Relaxed structures from a DFT study of an O vacancy in a stack of monoclinic HfO2(010) between W(110) electrodes with 5.6 more O per nm²

They can include metastable forms and reference structures, such as a clean host or a free molecule. Learned potentials proposed many of the starting structures, and made any amorphous part.

A periodic cell (Hf56O123W75), relaxed in HSE06:
254
Lattice="10.59 0 0 -1.6816 10.0883 0 -0.566 0.2273 30.3975" pbc="T T T"
W 2.525 0.921 0.049
W 5.687 6.898 0.012
W 10.473 0.093 0.14
W 2.675 3.526 0.076
W 0.272 5.533 0.1
W 3.059 8.853 0.08
W 6.404 0.49 2.144
W 4.459 7.891 2.148
W 9.11 1.16 2.22
W 3.969 2.504 2.238
W 6.664 3.175 2.17
W 9.364 3.843 2.219
W 1.46 4.511 2.249
W 4.195 5.196 2.199
W 6.897 5.867 2.175
W -0.997 6.548 2.209
W 7.166 8.557 2.188
W 2.001 9.885 2.205
W 1.225 1.836 2.271
W 1.704 7.195 2.256
W -0.714 9.232 2.257
W 5.174 1.494 4.394
W 7.876 2.161 4.439
W 2.714 3.508 4.439
W 5.438 4.18 4.419
W 8.147 4.86 4.449
W 2.975 6.198 4.416
W 5.683 6.867 4.423
W 8.391 7.54 4.449
W 3.232 8.9 4.419
W 5.934 9.555 4.431
W 10.325 0.142 4.466
W 2.435 0.818 4.456
W -0.018 2.843 4.455
W 0.251 5.522 4.497
W 0.506 8.21 4.458
W 3.927 2.489 6.617
W 6.657 3.183 6.642
W 4.195 5.165 6.636
W 2.046 9.893 6.633
W 6.391 0.461 6.681
W 9.12 1.153 6.703
W 1.221 1.822 6.65
W 9.363 3.841 6.736
W 1.463 4.502 6.669
W 6.922 5.854 6.66
W 1.768 7.217 6.692
W 4.437 7.864 6.673
W 7.165 8.555 6.685
W -0.735 9.2 6.717
W -0.991 6.516 6.759
W 2.429 0.788 8.803
W 5.163 1.571 8.802
W 5.333 4.198 8.778
W 2.929 6.085 8.841
W 5.595 6.916 8.758
W 0.656 8.256 8.77
W 5.885 9.596 8.802
W 10.354 0.158 8.884
W 7.769 2.141 8.889
W 2.678 3.394 8.888
W 0.005 2.858 8.952
W 8.065 4.804 8.992
W 0.4 5.503 8.956
W 8.247 7.497 9.009
W 3.185 8.936 9.068
O -0.461 7.146 10.091
O 4.954 8.315 10.185
O -0.763 4.474 10.279
O 4.713 5.728 10.359
O 8.204 8.954 10.497
O 5.16 0.625 10.647
O 7.853 0.753 10.57
O -0.241 1.509 10.632
O 7.796 3.369 10.606
O 1.81 5.873 10.666
O 7.705 6.208 10.694
O 2.446 0.682 10.835
O 2.005 8.471 10.754
O 3.049 3.344 10.907
Hf 6.514 2.036 11.525
Hf 1.446 2.213 11.624
Hf 5.971 7.134 11.66
Hf 0.695 7.23 11.806
Hf 9.336 0.1 12.009
Hf 3.159 4.973 12.045
Hf 8.413 4.788 12.053
Hf 2.213 10.074 12.132
O 6.042 8.897 12.639
O 6.66 3.848 12.695
O 1.442 3.947 12.758
O 0.637 8.898 12.897
O -0.71 6.219 12.979
O 4.624 6.308 12.976
O 0.119 1.28 13.141
O 5.356 1.273 13.137
O 8.003 1.315 13.152
O 7.231 6.257 13.203
O 1.964 6.35 13.237
O 2.717 1.337 13.275
O 9.372 3.809 13.53
O 3.314 8.874 13.458
O 8.541 8.924 13.487
O 4.048 3.9 13.566
Hf 5.791 4.905 14.221
Hf 4.978 9.956 14.157
Hf 0.489 4.906 14.251
Hf -0.38 10.001 14.275
Hf 8.495 7.223 14.641
Hf 9.327 2.124 14.681
Hf 4.042 2.171 14.7
Hf 3.228 7.232 14.684
O 0.472 3.185 15.346
O 5.787 3.201 15.337
O -0.378 8.235 15.338
O 4.985 8.242 15.282
O 7.914 0.747 15.677
O 2.617 0.766 15.746
O -0.89 5.807 15.735
O 1.765 5.811 15.715
O 4.419 5.825 15.738
O 7.063 5.804 15.705
O 5.278 0.749 15.763
O -0.038 0.754 15.801
O 8.423 3.191 16.148
O 7.59 8.241 16.14
O 2.304 8.256 16.14
O 3.129 3.211 16.175
Hf 6.702 2.133 16.822
Hf 0.555 7.189 16.826
Hf 5.861 7.181 16.82
Hf 1.402 2.155 16.857
Hf 8.428 4.93 17.249
Hf 3.142 4.954 17.268
Hf 2.303 9.989 17.26
Hf 7.594 9.961 17.277
O 1.415 3.894 17.93
O 6.708 3.875 17.922
O 0.568 8.931 17.91
O 5.852 8.917 17.928
O 0.125 1.26 18.312
O 5.419 1.266 18.292
O -0.729 6.31 18.274
O 4.583 6.305 18.267
O 2.77 1.277 18.377
O 8.064 1.263 18.369
O 1.925 6.336 18.367
O 7.222 6.317 18.368
O 4.058 3.883 18.744
O 9.354 3.875 18.731
O 3.184 8.943 18.785
O 8.51 8.92 18.755
Hf 0.482 4.93 19.416
Hf 5.78 4.929 19.416
Hf -0.33 9.964 19.427
Hf 4.945 9.981 19.43
Hf 4.045 2.155 19.859
Hf 9.344 2.153 19.866
Hf 3.165 7.236 19.898
Hf 8.495 7.189 19.862
O 0.476 3.197 20.514
O 5.769 3.197 20.531
O -0.347 8.231 20.513
O 4.88 8.27 20.564
O 2.628 0.748 20.879
O 7.914 0.755 20.9
O -0.877 5.794 20.947
O 7.055 5.825 20.885
O 1.773 5.87 20.855
O -0.025 0.766 21
O 5.267 0.762 20.975
O 4.413 5.83 20.954
O 3.1 3.206 21.297
O 8.407 3.2 21.322
O 7.581 8.256 21.343
Hf 1.407 2.129 22.021
Hf 6.702 2.142 22.032
Hf 0.574 7.183 22.002
Hf 5.86 7.209 22.026
Hf 3.152 4.936 22.422
Hf 2.332 9.951 22.433
Hf 8.442 4.935 22.451
Hf 7.605 9.974 22.489
O 1.427 3.872 23.074
O 6.726 3.871 23.123
O 0.618 8.903 23.102
O 5.89 8.923 23.165
O 2.787 1.255 23.483
O 5.44 1.261 23.527
O -0.719 6.33 23.482
O 1.953 6.322 23.488
O 4.6 6.329 23.49
O 0.136 1.229 23.559
O 8.072 1.264 23.575
O 7.241 6.328 23.554
O 4.09 3.889 23.854
O 9.357 3.855 23.874
O 3.258 8.902 23.9
O 8.52 8.903 23.979
Hf 0.503 4.929 24.545
Hf 5.819 4.957 24.579
Hf -0.318 9.901 24.577
Hf 4.947 9.951 24.656
Hf 3.986 2.186 25.01
Hf 3.26 7.167 25.037
Hf 9.286 2.166 25.089
Hf 8.526 7.182 25.121
O 0.394 3.223 25.655
O 5.627 3.318 25.766
O 4.933 8.246 25.81
O -0.378 8.269 25.833
O 1.85 5.791 25.932
O 2.552 0.772 25.956
O 7.823 0.785 26.118
O -0.798 5.789 26.082
O 4.495 5.811 26.147
O 7.137 5.794 26.052
O 5.182 0.906 26.297
O 2.956 3.219 26.369
O 8.209 3.271 26.385
O 2.265 8.326 26.397
O -0.201 0.882 26.52
O 7.497 8.277 26.587
Hf 0.776 7.021 27.152
Hf 5.953 7.002 27.227
Hf 1.226 2.344 27.306
Hf 6.581 2.353 27.256
Hf 2.047 10.017 27.457
Hf 3.502 4.708 27.716
Hf 8.852 4.789 27.73
Hf 7.364 9.969 27.685
O -0.512 3.187 28.309
O 2.431 6.347 28.415
O 2.319 1.049 28.453
O 1.924 3.794 28.512
O -0.24 5.957 28.498
O 4.816 3.058 28.587
O 1.039 8.579 28.639
O 7.491 1.066 28.653
O 7.308 3.716 28.726
O 5.059 5.788 28.711
O 7.651 6.349 28.671
O 5.752 8.455 28.719
O -1.805 9.029 29.043
O 3.408 10.253 29.058
W -0.52 2.997 30.275
W -0.099 8.48 30.341
W 5.426 9.827 30.278
W 4.609 1.771 30.37
W 7.465 2.364 30.385
W 4.844 4.398 30.369
W 7.597 5.05 30.388
W 2.388 6.423 30.392
W 7.877 7.684 30.378
